Relaxed point defects in MgCd3S4 (P-43m)

Each is one defect in a periodic cell, named by the atoms that it adds and removes. Nearby atoms may have rearranged, and its site needn't be the most stable one. Unless it was free, the lattice is the bulk crystal's, which may come from another functional.

Na in place of one Cd atom (Cd17Mg6NaS24, charge +1), relaxed in r2SCAN+rVV10:
48
Lattice="-5.7987 -5.7987 5.7987 -5.7987 5.7987 5.7987 -5.7987 0 -11.5974" pbc="T T T"
S -10.233 4.383 -7.093
S -7.4 1.263 -7.008
Mg -11.395 -0.108 -5.954
Cd -8.727 -2.68 -5.863
Mg -5.917 -0.062 -5.71
Cd -8.787 2.823 -5.668
S -12.344 -2.134 -4.791
S -10.89 -3.677 -4.75
S -4.451 1.403 -4.45
S -12.953 4.427 -4.422
S -7.259 -1.473 -4.253
S -10.292 1.316 -4.319
Cd -3.037 -0.144 -3.076
Cd -11.653 2.885 -2.92
Cd -5.819 -2.909 -2.774
Cd -8.708 0.022 -2.822
Cd -14.762 0.285 -2.529
Na -11.673 -2.843 -2.323
S -4.371 -1.413 -1.36
S -7.16 1.47 -1.442
S -13.013 1.468 -1.284
S -10.285 4.334 -1.343
S -10.11 -1.206 -1.188
Mg -5.766 0.067 -0.014
Cd -8.726 2.795 0.01
Cd -8.727 -2.831 0.073
Mg -11.581 0.082 0.156
S -4.345 1.527 1.332
S -13.089 -1.372 1.437
S -7.154 -1.353 1.383
S -7.2 4.311 1.36
S -10.183 1.463 1.554
Cd -5.781 -2.924 2.758
Cd -2.819 0.141 2.754
Cd -11.55 -2.869 2.861
Cd -8.61 0.023 2.902
Cd -5.782 2.898 2.897
Cd -14.243 -0.305 3.328
S -7.272 -4.492 4.051
S -4.296 -1.395 4.088
S -10.133 -1.381 4.356
S -7.11 1.367 4.432
S -12.989 1.415 4.55
Cd -8.651 -3.019 5.541
Mg -5.987 -5.713 5.665
Cd -8.595 2.92 5.758
Mg -11.531 -0.064 5.855
S -10.05 1.359 7.153

Na in place of one Cd atom (Cd17Mg6NaS24, charge +2, atomic moments summing to 0.7 μB), relaxed in r2SCAN+rVV10:
48
Lattice="-5.7987 -5.7987 5.7987 -5.7987 5.7987 5.7987 -5.7987 0 -11.5974" pbc="T T T"
S -10.243 4.38 -7.086
S -7.407 1.253 -7.001
Cd -8.702 -2.68 -5.874
Mg -11.377 -0.067 -5.947
Mg -5.909 -0.074 -5.699
Cd -8.785 2.837 -5.66
S -10.91 -3.666 -4.786
S -12.324 -2.144 -4.813
S -4.452 1.401 -4.442
S -12.974 4.413 -4.407
S -7.263 -1.48 -4.251
S -10.272 1.316 -4.301
Cd -3.014 -0.139 -3.07
Cd -11.65 2.886 -2.916
Cd -5.801 -2.909 -2.776
Cd -8.675 0.038 -2.818
Cd -14.794 0.291 -2.53
Na -11.634 -2.856 -2.293
S -4.363 -1.407 -1.367
S -7.156 1.487 -1.434
S -13.022 1.458 -1.3
S -10.292 4.335 -1.343
S -10.075 -1.179 -1.147
Mg -0.222 0.045 -0.134
Mg -5.757 0.074 -0.036
Cd -8.726 2.811 0.012
Cd -8.717 -2.879 0.077
Mg -11.612 0.105 0.174
S -4.351 1.516 1.347
S -13.086 -1.375 1.437
S -7.174 -1.336 1.358
S -7.195 4.318 1.358
S -10.175 1.463 1.544
Cd -5.794 -2.931 2.709
Cd -2.837 0.119 2.765
Cd -11.547 -2.861 2.864
Cd -8.614 0.035 2.91
Cd -5.788 2.907 2.892
Cd -14.239 -0.321 3.336
S -7.263 -4.47 4.062
S -4.332 -1.414 4.096
S -10.128 -1.376 4.354
S -7.102 1.367 4.429
S -12.981 1.416 4.536
Cd -8.691 -3.036 5.541
Cd -8.6 2.914 5.746
Mg -11.532 -0.066 5.846
S -10.056 1.359 7.139

Na in place of one Cd atom (Cd35Mg12NaS48, charge -1), relaxed in r2SCAN+rVV10:
96
Lattice="5.7987 11.5974 5.7987 5.7987 5.7987 -11.5974 -5.7987 11.5974 -5.7987" pbc="T T T"
Cd 2.893 11.607 -14.489
Cd -0.002 14.518 -14.498
S 1.414 15.989 -13.004
S 4.378 18.8 -12.999
Cd 2.92 8.731 -11.581
Mg 0.001 11.602 -11.602
Cd 2.895 14.493 -11.599
Mg -0.015 17.385 -11.589
Mg 5.785 17.396 -11.598
Cd 2.877 20.33 -11.616
Mg 5.794 23.204 -11.594
S 4.364 10.258 -10.251
S 1.396 13.017 -10.192
S -1.413 15.972 -10.166
S 4.389 15.981 -10.182
S 1.416 18.802 -10.189
S 7.199 18.802 -10.191
S 4.399 21.79 -10.179
Cd 2.917 5.817 -8.67
Cd 0.025 8.703 -8.698
Na 5.796 8.701 -8.707
Cd -2.891 11.606 -8.695
Cd 2.917 11.589 -8.727
Cd 8.675 11.586 -8.672
Cd 0.005 14.495 -8.69
Cd 5.797 14.477 -8.698
Cd 2.9 17.4 -8.699
Cd 8.694 17.398 -8.697
Cd 5.796 20.297 -8.697
Cd 2.903 23.204 -8.706
S 4.368 7.148 -7.15
S 1.42 10.197 -7.204
S -1.395 13.007 -7.212
S 4.381 13.011 -7.196
S 1.411 15.995 -7.203
S 7.204 15.981 -7.213
S 4.395 18.801 -7.202
S 10.179 18.8 -7.212
S 1.411 21.791 -7.212
S 7.196 21.788 -7.219
S 4.388 24.613 -7.208
S 7.228 10.255 -7.15
Cd 2.898 2.912 -5.799
Mg -0.004 5.802 -5.79
Cd -2.897 8.711 -5.801
Cd 2.92 8.672 -5.819
Mg 0.005 11.598 -5.803
Mg 5.813 11.611 -5.785
Cd -2.925 14.468 -5.785
Cd 2.897 14.5 -5.796
Cd 8.698 14.489 -5.8
Mg -0.012 17.394 -5.804
Mg 5.808 17.395 -5.793
Cd 2.905 20.302 -5.803
S -4.374 12.943 -4.457
S 1.397 7.214 -4.384
S -1.4 10.191 -4.398
S 4.379 10.2 -4.386
S 1.397 13.02 -4.384
S 7.2 13.035 -4.363
S -1.423 15.996 -4.399
S 4.382 15.998 -4.385
S 10.177 15.986 -4.397
S 1.41 18.802 -4.407
S 7.214 18.803 -4.396
S 4.394 21.786 -4.391
Cd -0.001 2.903 -2.882
Cd 2.895 5.806 -2.908
Cd 0.003 8.716 -2.91
Cd 5.802 8.705 -2.921
Cd -2.924 11.618 -2.931
Cd 2.893 11.606 -2.904
Cd -0.034 14.503 -2.897
Cd 5.785 14.512 -2.882
Cd 2.894 17.408 -2.894
Cd -0.003 20.291 -2.92
S 1.415 4.399 -1.413
S -1.41 7.235 -1.431
S 4.395 7.218 -1.418
S 1.408 10.201 -1.406
S 4.378 13.01 -1.399
S 1.4 15.992 -1.412
S 7.191 15.988 -1.4
S -1.396 18.817 -1.414
S 4.394 18.81 -1.411
S 1.414 21.766 -1.444
Mg -0.016 5.813 -0.017
Cd 2.898 8.701 -0.007
Mg 5.802 11.604 -0.001
Cd 2.888 14.506 0.006
Mg 0.011 23.177 -0.018
S 1.415 7.213 1.397
S 4.387 10.196 1.399
S 7.206 13.011 1.411
S 4.381 15.987 1.416
S 1.408 18.816 1.406

Tl in place of one Cd atom (Cd17Mg6S24Tl, charge +1), relaxed in r2SCAN+rVV10:
48
Lattice="-5.7987 -5.7987 5.7987 -5.7987 5.7987 5.7987 -5.7987 0 -11.5974" pbc="T T T"
S -7.233 1.404 -7.208
Cd -8.661 -2.875 -5.828
Mg -5.769 -0.011 -5.781
Cd -8.736 2.925 -5.773
S -10.163 -4.396 -4.39
S -7.199 -1.409 -4.393
S -10.189 1.397 -4.386
S -4.395 1.419 -4.382
S -13.003 4.383 -4.385
Tl -11.598 -2.903 -2.901
Cd -8.656 0.028 -2.921
Cd -2.899 -0.001 -2.9
Cd -11.597 2.894 -2.9
Cd -5.796 2.901 -2.882
S -10.168 -1.41 -1.408
S -4.388 -1.4 -1.41
S -13.008 1.397 -1.416
S -7.214 1.415 -1.4
S -10.195 4.384 -1.411
Cd -8.662 -2.936 0.033
Mg -11.618 0.014 0.021
Mg -5.801 0 -0.002
Mg -0.034 -0.01 -0.013
Cd -8.698 2.904 0.011
S -13.009 -1.418 1.408
S -7.214 -1.402 1.406
S -10.185 1.402 1.402
S -4.405 1.416 1.42
S -7.212 4.396 1.411
Cd -5.802 -2.897 2.882
Cd -14.462 -0.037 2.942
Cd -8.7 0 2.899
Cd -2.936 -0.036 2.86
Cd -11.572 2.902 2.898
Cd -5.824 2.901 2.902
S -7.203 -4.38 4.382
S -10.188 -1.4 4.395
S -4.391 -1.416 4.393
S -12.994 1.417 4.379
S -7.215 1.402 4.397
S -4.403 4.392 4.394
Cd -8.74 -2.94 5.762
Mg -11.601 0.001 5.804
Mg -5.786 0.012 5.78
Cd -8.7 2.906 5.786
S -7.234 -1.414 7.206
S -10.185 1.416 7.198
Cd -8.744 0.027 8.717

Tl in place of one Cd atom (Cd17Mg6S24Tl, atomic moments summing to 0.7 μB), relaxed in r2SCAN+rVV10:
48
Lattice="-5.7987 -5.7987 5.7987 -5.7987 5.7987 5.7987 -5.7987 0 -11.5974" pbc="T T T"
S -7.298 1.299 -7.111
Cd -8.676 -2.894 -5.815
Mg -5.798 -0.045 -5.761
Cd -8.723 2.906 -5.785
S -10.098 -4.504 -4.489
S -7.215 -1.437 -4.354
S -10.205 1.409 -4.377
S -4.38 1.392 -4.397
Tl -11.594 -2.898 -2.901
Cd -5.8 -2.899 -2.856
Cd -8.676 0.032 -2.907
Cd -2.9 -0.015 -2.899
Cd -11.597 2.911 -2.9
S -4.39 -1.398 -1.392
S -12.992 1.41 -1.424
S -7.184 1.431 -1.412
S -10.188 4.387 -1.405
S -10.092 -1.306 -1.301
Cd -8.671 -2.905 0.034
Mg -11.599 0.042 0.036
Mg -5.806 0.004 0.004
Cd -8.697 2.892 -0.005
S -12.991 -1.427 1.393
S -7.194 -1.398 1.435
S -1.415 -1.413 1.408
S -10.19 1.444 1.437
S -4.378 1.4 1.398
S -7.212 4.398 1.393
Cd -11.58 -2.906 2.876
Cd -5.815 -2.905 2.922
Cd -14.468 -0.037 2.91
Cd -8.7 0.009 2.899
Cd -2.93 -0.036 2.893
Cd -5.798 2.899 2.854
S -7.218 -4.406 4.396
S -10.207 -1.397 4.365
S -4.41 -1.425 4.41
S -13.019 1.401 4.4
S -7.209 1.446 4.36
S -4.389 4.363 4.356
Cd -8.728 -2.905 5.762
Mg -11.595 0.004 5.797
Mg -5.805 0.042 5.766
Cd -8.703 2.893 5.801
Mg -5.806 5.753 5.763
S -7.308 -1.309 7.103
S -10.214 1.431 7.21
Cd -8.724 0.031 8.706

Tl in place of one Cd atom (Cd35Mg12S48Tl, charge -1), relaxed in r2SCAN+rVV10:
96
Lattice="5.7987 11.5974 5.7987 5.7987 5.7987 -11.5974 -5.7987 11.5974 -5.7987" pbc="T T T"
Cd 2.887 11.61 -14.486
Cd -0.004 14.512 -14.493
S 1.41 15.987 -12.996
S 4.373 18.794 -12.999
Mg 0.005 11.605 -11.604
Cd 2.895 14.486 -11.597
Mg -0.022 17.344 -11.552
Mg 5.785 17.394 -11.598
Cd 2.931 20.306 -11.55
Mg 5.79 23.208 -11.587
S 4.24 10.355 -10.362
S 1.386 13.031 -10.197
S 4.391 15.979 -10.184
S 1.411 18.792 -10.187
S 7.198 18.789 -10.187
S -1.429 15.951 -10.135
S 4.442 21.794 -10.133
Cd 0.018 8.695 -8.698
Cd -2.873 11.614 -8.7
Cd 2.885 11.613 -8.709
Cd 0.018 14.499 -8.684
Cd 5.797 14.483 -8.695
Cd 2.908 17.398 -8.696
Cd 8.691 17.379 -8.702
Cd 0.004 20.295 -8.71
Cd 5.813 20.277 -8.678
Cd 2.904 23.209 -8.713
Tl 5.951 8.759 -8.646
S 1.419 10.187 -7.203
S -1.364 12.998 -7.226
S 4.38 13.011 -7.191
S 1.419 15.996 -7.201
S 7.206 15.969 -7.204
S 4.398 18.79 -7.197
S 10.174 18.777 -7.213
S 1.413 21.788 -7.216
S 7.188 21.792 -7.224
S 4.385 24.616 -7.199
S 4.249 7.027 -7.053
S 7.476 10.522 -6.877
Cd 2.891 2.906 -5.789
Mg -0.018 5.804 -5.763
Cd -2.895 8.711 -5.806
Cd 2.888 8.668 -5.792
Mg 0.01 11.595 -5.804
Cd -2.894 14.47 -5.813
Cd 2.894 14.5 -5.792
Cd 8.697 14.46 -5.797
Mg -0.013 17.382 -5.807
Mg 5.8 17.377 -5.789
Cd 2.913 20.306 -5.809
Cd 8.684 20.293 -5.813
Mg 5.8 11.695 -5.695
S -4.229 12.758 -4.623
S 1.39 7.196 -4.355
S -1.37 10.166 -4.413
S 4.379 10.191 -4.386
S 1.397 13.018 -4.38
S -1.425 15.989 -4.395
S 4.366 15.998 -4.377
S 10.175 15.973 -4.401
S 1.422 18.785 -4.434
S 7.203 18.787 -4.397
S 4.404 21.783 -4.396
S 7.193 13.105 -4.284
Cd 0.019 20.288 -2.969
Cd -0.007 2.89 -2.873
Cd 2.886 5.79 -2.888
Cd 0.019 8.723 -2.908
Cd -2.886 11.56 -2.917
Cd 2.895 11.597 -2.906
Cd -0.03 14.498 -2.891
Cd -2.868 17.443 -2.891
Cd 2.882 17.41 -2.886
Cd 8.675 17.36 -2.89
Cd 5.743 14.546 -2.828
S -1.416 7.259 -1.453
S 1.441 21.731 -1.497
S 1.402 4.387 -1.395
S 4.391 7.21 -1.413
S 1.411 10.204 -1.401
S 4.357 12.998 -1.384
S 1.393 15.989 -1.405
S 7.169 15.986 -1.358
S 4.396 18.8 -1.408
S -1.345 18.86 -1.417
Mg 0.003 23.097 -0.081
Mg -0.026 5.845 -0.047
Cd 2.891 8.695 -0.01
Mg 5.803 11.6 -0.005
Cd 2.877 14.503 0.017
S 1.409 7.208 1.398
S 4.381 10.192 1.385
S 7.199 13.002 1.417
S 4.372 15.976 1.431
S 1.412 18.822 1.407

Sn in place of one S atom (Cd18Mg6S23Sn, charge -2), loosely relaxed in r2SCAN+rVV10:
48
Lattice="-5.7987 -5.7987 5.7987 -5.7987 5.7987 5.7987 -5.7987 0 -11.5974" pbc="T T T"
Cd -8.576 0.087 -8.751
S -7.236 1.498 -7.175
Mg -5.752 0.069 -5.906
Mg -11.596 0.004 -5.793
Cd -8.698 -2.791 -5.734
Cd -8.698 2.947 -5.74
Sn -10.302 -4.467 -4.509
S -7.098 -1.263 -4.396
S -10.186 1.414 -4.393
Cd -2.955 -0.053 -3.003
Cd -5.885 -2.882 -2.912
Cd -11.501 -2.782 -2.896
Cd -8.709 -0.014 -2.92
Cd -5.736 2.834 -2.895
Cd -11.541 2.955 -2.922
Cd -14.521 0.093 -2.752
S -4.383 -1.446 -1.434
S -7.176 1.375 -1.405
S -12.929 1.495 -1.422
S -10.173 -1.256 -1.293
S -10.134 4.322 -1.336
Cd -8.668 -2.853 -0.063
Mg -5.774 -0.043 -0.023
Cd -8.715 2.788 0.02
Mg -11.672 0.063 0.074
S -10.141 -4.366 1.33
S -4.332 1.378 1.302
S -7.185 -1.398 1.422
S -7.211 4.298 1.406
S -12.933 -1.469 1.476
S -10.215 1.398 1.497
Cd -5.778 2.753 2.822
Cd -8.722 -0.054 2.914
Cd -14.484 0.066 2.922
Cd -5.768 -2.846 2.991
S -7.318 -4.404 4.26
S -4.355 -1.243 4.303
S -4.417 4.253 4.286
S -10.174 -1.453 4.43
S -7.238 1.385 4.371
S -12.911 1.406 4.489
Mg -6.005 5.585 5.582
Cd -8.569 -2.869 5.842
Cd -8.805 2.771 5.8
Mg -11.582 -0.061 5.857
S -7.317 4.256 7.163
S -7.284 -1.25 7.253
S -10.267 1.378 7.291

Sn in place of one S atom (Cd18Mg6S23Sn, charge +2), relaxed in r2SCAN+rVV10:
48
Lattice="-5.7987 -5.7987 5.7987 -5.7987 5.7987 5.7987 -5.7987 0 -11.5974" pbc="T T T"
S -7.079 -1.201 -10.047
S -7.495 1.421 -6.968
Cd -8.49 -2.553 -5.996
Mg -11.648 0.021 -5.737
Mg -5.911 0.127 -5.699
Cd -8.875 3.033 -5.627
S -12.965 -1.445 -4.326
S -7.192 -1.388 -4.273
S -10.282 1.434 -4.305
Sn -10.68 -5.444 -3.746
Cd -2.904 0.029 -2.966
Cd -14.444 -0.003 -2.919
Cd -8.765 0.019 -2.866
Cd -11.75 -3.08 -2.781
Cd -11.63 2.815 -2.768
S -10.255 -1.444 -1.482
S -10.296 4.626 -1.477
S -4.331 -1.366 -1.406
S -7.251 1.461 -1.438
S -13.086 1.392 -1.286
Mg -5.856 -0.002 -0.063
Cd -8.745 -2.826 -0.037
Mg -11.511 0.004 -0.009
Cd -8.671 2.988 -0.027
S -12.752 -1.599 1.32
S -4.375 1.366 1.28
S -10.135 -4.379 1.371
S -7.236 -1.375 1.381
S -10.147 1.489 1.353
S -7.175 4.436 1.38
Cd -5.788 2.797 2.734
Cd -5.847 -2.878 2.836
Cd -8.677 0.066 2.879
Cd -11.514 2.897 2.922
Cd -11.423 -2.983 2.991
Cd -13.878 -0.306 3.022
Cd -3.045 0.124 2.982
S -4.367 4.294 4.22
S -7.247 -4.328 4.352
S -4.497 -1.412 4.406
S -10.145 -1.334 4.398
S -12.949 1.466 4.444
S -7.175 1.475 4.4
Mg -6.223 5.329 5.192
Cd -8.682 -2.824 5.829
Mg -11.51 0.063 5.843
Cd -8.728 2.885 5.764
S -10.116 1.474 7.264

Sn in place of one S atom (Cd18Mg6S23Sn, charge +4), loosely relaxed in r2SCAN+rVV10:
48
Lattice="-5.7987 -5.7987 5.7987 -5.7987 5.7987 5.7987 -5.7987 0 -11.5974" pbc="T T T"
Cd -8.64 -0.054 -8.707
S -10.167 -1.382 -7.151
S -7.222 1.429 -7.233
Cd -8.324 -2.537 -5.968
Mg -11.558 0.098 -5.762
Mg -5.768 0.108 -5.767
Cd -8.704 2.892 -5.745
Sn -11.129 -5.39 -5.343
S -12.981 -1.372 -4.4
S -7.071 -1.31 -4.251
S -10.134 1.421 -4.348
Cd -3.116 0.256 -3.101
Cd -11.502 2.895 -2.887
Cd -14.463 -0.034 -2.813
Cd -8.6 0.134 -2.831
Cd -11.803 -2.543 -2.565
S -4.122 -1.379 -1.37
S -10.095 -1.277 -1.358
S -12.987 1.443 -1.393
S -10.187 4.441 -1.36
S -7.114 1.522 -1.336
Cd -8.583 -2.739 0.03
Mg -5.742 -0.02 -0.037
Mg -11.516 0.119 0.072
Cd -8.661 2.938 0.083
S -10.263 -4.115 1.321
S -4.193 1.307 1.288
S -13.046 -1.3 1.358
S -7.105 -1.333 1.51
S -10.105 1.46 1.487
S -7.198 4.42 1.659
Cd -5.584 2.683 2.676
Cd -11.616 -2.724 2.948
Cd -5.816 -2.868 3.008
Cd -8.615 0.087 2.968
Cd -11.46 2.927 2.972
Cd -14.184 -0.177 3.234
S -10.115 -1.334 4.444
S -7.143 1.645 4.445
Mg -7.204 4.39 4.382
S -7.111 -4.563 4.488
S -12.893 1.495 4.51
S -4.526 4.431 4.482
Cd -8.623 -2.865 5.751
Mg -11.582 -0.038 5.904
Cd -8.888 2.683 6.028
S -7.083 4.424 7.083
S -10.277 1.315 7.428

Sn in place of one S atom (Cd18Mg6S23Sn, charge +1, atomic moments summing to 0.5 μB), relaxed in r2SCAN+rVV10:
48
Lattice="-5.7987 -5.7987 5.7987 -5.7987 5.7987 5.7987 -5.7987 0 -11.5974" pbc="T T T"
Cd -8.87 -0.134 -8.512
S -7.468 1.417 -7.06
S -10.149 -1.652 -6.891
Mg -5.817 0.047 -5.923
Mg -11.611 -0.064 -5.727
Cd -8.87 2.99 -5.644
Cd -8.654 -3.245 -5.393
S -7.114 -1.422 -4.468
S -4.367 1.394 -4.51
S -10.276 1.412 -4.3
Sn -10.688 -4.947 -3.831
Cd -8.614 0.001 -3.024
Cd -2.905 0.044 -2.99
Cd -5.634 -2.757 -2.927
Cd -14.536 0.067 -2.798
Cd -11.667 2.938 -2.849
Cd -11.911 -2.701 -2.563
S -10.16 4.813 -1.874
S -10.05 -1.421 -1.477
S -7.19 1.436 -1.482
S -4.289 -1.333 -1.38
S -12.973 1.404 -1.333
Cd -8.664 3.018 -0.195
Mg -11.422 0.01 -0.089
Cd -8.608 -2.915 -0.017
Mg -5.807 0.014 -0.012
S -12.808 -1.478 1.27
S -10.111 1.535 1.294
S -7.168 -1.408 1.428
S -7.231 4.373 1.36
S -1.688 -1.57 1.496
S -4.399 1.335 1.474
Cd -13.795 0.44 2.502
Cd -8.688 0.047 2.831
Cd -11.483 -2.934 2.869
Cd -5.837 2.848 2.865
Cd -5.776 -2.85 2.989
S -7.286 -4.356 4.378
S -10.126 -1.412 4.355
S -7.195 1.361 4.412
S -12.74 1.52 4.449
S -4.488 4.389 4.396
Mg -6.311 5.421 5.57
Mg -11.528 -0.068 5.813
Cd -8.84 2.715 5.775
Cd -8.752 -2.93 5.873
S -7.308 -1.392 7.283
S -10.274 1.362 7.305

Sn in place of one S atom (Cd18Mg6S23Sn, charge +3, atomic moments summing to 0.5 μB), relaxed in r2SCAN+rVV10:
48
Lattice="-5.7987 -5.7987 5.7987 -5.7987 5.7987 5.7987 -5.7987 0 -11.5974" pbc="T T T"
S -7.082 -1.236 -10.039
S -7.395 1.37 -7.071
Cd -8.455 -2.569 -6.043
Mg -5.866 0.08 -5.695
Cd -8.835 2.946 -5.687
S -12.995 -1.454 -4.381
S -10.234 1.378 -4.354
S -7.18 -1.408 -4.3
Sn -10.834 -5.477 -3.649
Cd -2.922 0.073 -2.984
Cd -14.458 -0.016 -2.921
Cd -8.717 0.01 -2.881
Cd -11.608 2.725 -2.825
Cd -11.819 -2.843 -2.68
S -7.228 1.466 -1.463
S -10.275 4.584 -1.538
S -10.203 -1.413 -1.435
S -4.313 -1.337 -1.408
S -7.099 -4.28 -1.301
S -13.061 1.364 -1.317
Mg -5.845 0.011 -0.068
Cd -8.707 -2.816 0.018
Mg -11.521 0.017 0.024
Cd -8.609 2.904 0.039
S -12.898 -1.501 1.341
S -4.391 1.396 1.285
S -10.167 -4.346 1.357
S -7.212 -1.346 1.397
S -10.15 1.477 1.381
S -7.189 4.453 1.391
Cd -5.845 -2.873 2.835
Cd -5.775 2.839 2.751
Cd -11.475 -2.924 2.933
Cd -8.663 0.064 2.898
Cd -3.099 0.095 2.941
Cd -11.49 2.924 2.927
Cd -13.837 -0.312 3.222
S -7.246 -4.321 4.345
S -4.36 4.316 4.278
S -4.481 -1.426 4.404
S -10.176 -1.323 4.374
S -7.157 1.486 4.395
Mg -6.3 5.294 5.16
Cd -8.793 2.82 5.705
Cd -8.726 -2.84 5.771
Mg -5.845 0.007 5.827
Mg -11.494 0.057 5.873
S -10.115 1.466 7.284

As in place of one S atom (AsCd18Mg6S23, charge +1), relaxed in r2SCAN+rVV10:
48
Lattice="-5.7987 -5.7987 5.7987 -5.7987 5.7987 5.7987 -5.7987 0 -11.5974" pbc="T T T"
S -7.281 1.421 -7.228
S -10.235 -1.446 -7.134
Cd -8.581 -2.962 -5.884
Mg -5.788 0 -5.875
Mg -11.583 -0.005 -5.742
Cd -8.592 3.003 -5.688
As -10.032 -4.834 -4.845
S -7.176 -1.409 -4.465
S -4.401 1.396 -4.467
S -10.133 1.453 -4.455
Cd -8.641 0.018 -2.996
Cd -3.034 -0.046 -2.953
Cd -11.464 3.013 -2.991
Cd -14.439 0.167 -2.776
Cd -5.713 2.801 -2.848
Cd -11.797 -2.74 -2.748
S -10.085 -1.456 -1.508
S -12.747 1.463 -1.475
S -10.109 4.454 -1.454
S -4.431 -1.464 -1.424
S -7.21 1.38 -1.408
S -15.78 -0.742 -0.729
Cd -8.718 2.909 -0.066
Cd -8.654 -2.928 -0.005
Mg -5.817 -0.052 -0.024
Mg -11.443 -0.005 -0.039
Mg -0.609 0.014 0.015
S -12.75 -1.444 1.422
S -7.215 -1.413 1.425
S -10.11 1.417 1.414
S -4.404 1.388 1.401
S -7.241 4.397 1.423
S -1.628 -1.523 1.496
Cd -6.148 2.592 2.662
Cd -14.34 -0.029 2.82
Cd -11.617 2.873 2.828
Cd -5.828 -2.889 2.947
Cd -8.724 -0.053 2.922
Cd -3.025 -0.03 2.98
S -7.445 -4.307 4.29
S -10.234 -1.387 4.415
S -12.971 1.411 4.378
S -7.256 1.38 4.479
Cd -8.775 -2.826 5.831
Mg -11.627 0.001 5.815
Cd -8.865 2.808 5.831
S -7.288 -1.361 7.256
S -10.265 1.34 7.311

As in place of one S atom (AsCd18Mg6S23, charge +3), relaxed in r2SCAN+rVV10:
48
Lattice="-5.7987 -5.7987 5.7987 -5.7987 5.7987 5.7987 -5.7987 0 -11.5974" pbc="T T T"
S -6.983 -0.928 -9.922
S -7.52 1.461 -6.924
Cd -8.475 -2.572 -6.062
Mg -11.643 -0.038 -5.732
Mg -5.925 0.167 -5.697
Cd -8.91 3.066 -5.598
S -12.918 -1.556 -4.34
S -7.202 -1.395 -4.332
S -10.3 1.424 -4.327
As -10.873 -5.506 -3.612
Cd -2.895 0.055 -2.97
Cd -14.366 -0.072 -2.949
Cd -8.8 -0.025 -2.909
Cd -11.672 2.823 -2.856
Cd -11.774 -3.113 -2.693
S -10.367 4.844 -1.718
S -10.256 -1.482 -1.483
S -7.201 1.385 -1.535
S -4.313 -1.364 -1.444
S -7.048 -4.253 -1.27
S -13.048 1.395 -1.343
Mg -5.811 -0.021 -0.083
Cd -8.734 -2.82 -0.012
Mg -11.531 -0.015 -0.033
Cd -8.424 2.65 0.173
S -4.421 1.406 1.289
S -10.149 -4.357 1.371
S -12.904 -1.45 1.378
S -7.211 -1.363 1.355
S -10.177 1.423 1.387
S -7.215 4.427 1.366
Cd -5.83 -2.872 2.79
Cd -5.783 2.868 2.78
Cd -11.472 -2.911 2.912
Cd -8.668 -0.019 2.892
Cd -11.529 2.938 2.872
Cd -3.137 0.212 3.044
Cd -13.838 -0.241 3.236
S -7.232 -4.308 4.31
S -10.168 -1.36 4.403
S -4.497 -1.434 4.39
S -7.132 1.41 4.364
Mg -6.056 5.523 5.313
Cd -8.917 2.638 5.511
Cd -8.691 -2.866 5.798
Mg -11.491 0.024 5.887
S -10.082 1.422 7.295
S -10.152 -1.456 10.043

As in place of one S atom (AsCd18Mg6S23, charge +2, atomic moments summing to 0.6 μB), relaxed in r2SCAN+rVV10:
48
Lattice="-5.7987 -5.7987 5.7987 -5.7987 5.7987 5.7987 -5.7987 0 -11.5974" pbc="T T T"
S -7.3 1.4 -7.251
S -10.223 -1.556 -7.041
Cd -8.45 -2.961 -5.856
Mg -5.779 0.031 -5.894
Mg -11.596 -0.031 -5.745
Cd -8.582 2.937 -5.682
As -10.061 -4.922 -4.917
S -10.151 1.441 -4.461
S -4.408 1.42 -4.479
S -7.131 -1.387 -4.449
Cd -8.632 0.033 -2.999
Cd -3.042 -0.009 -2.953
Cd -11.488 2.993 -3.011
Cd -5.713 2.827 -2.861
Cd -14.412 0.17 -2.837
Cd -11.853 -2.659 -2.663
S -10.122 4.521 -1.558
S -10.054 -1.448 -1.505
S -12.737 1.426 -1.473
S -4.409 -1.427 -1.397
S -7.214 1.412 -1.424
S -15.803 -0.744 -0.745
Cd -8.731 2.958 -0.119
Cd -8.639 -2.909 0.022
Mg -0.694 -0.102 -0.024
Mg -11.377 0.012 -0.04
Mg -5.832 -0.028 -0.021
S -12.759 -1.427 1.363
S -7.203 -1.4 1.443
S -4.433 1.377 1.45
S -10.08 1.457 1.4
S -7.279 4.424 1.399
S -1.681 -1.557 1.536
Cd -6.212 2.606 2.636
Cd -11.545 2.915 2.841
Cd -14.184 -0.052 2.886
Cd -8.718 -0.035 2.927
Cd -5.847 -2.895 2.958
Cd -3.09 -0.076 3.021
S -7.441 -4.312 4.321
S -10.232 -1.381 4.407
S -12.93 1.466 4.384
S -7.251 1.385 4.49
Cd -8.825 -2.861 5.843
Mg -11.621 -0.004 5.816
Cd -8.896 2.779 5.83
S -7.302 -1.389 7.238
S -10.288 1.331 7.331
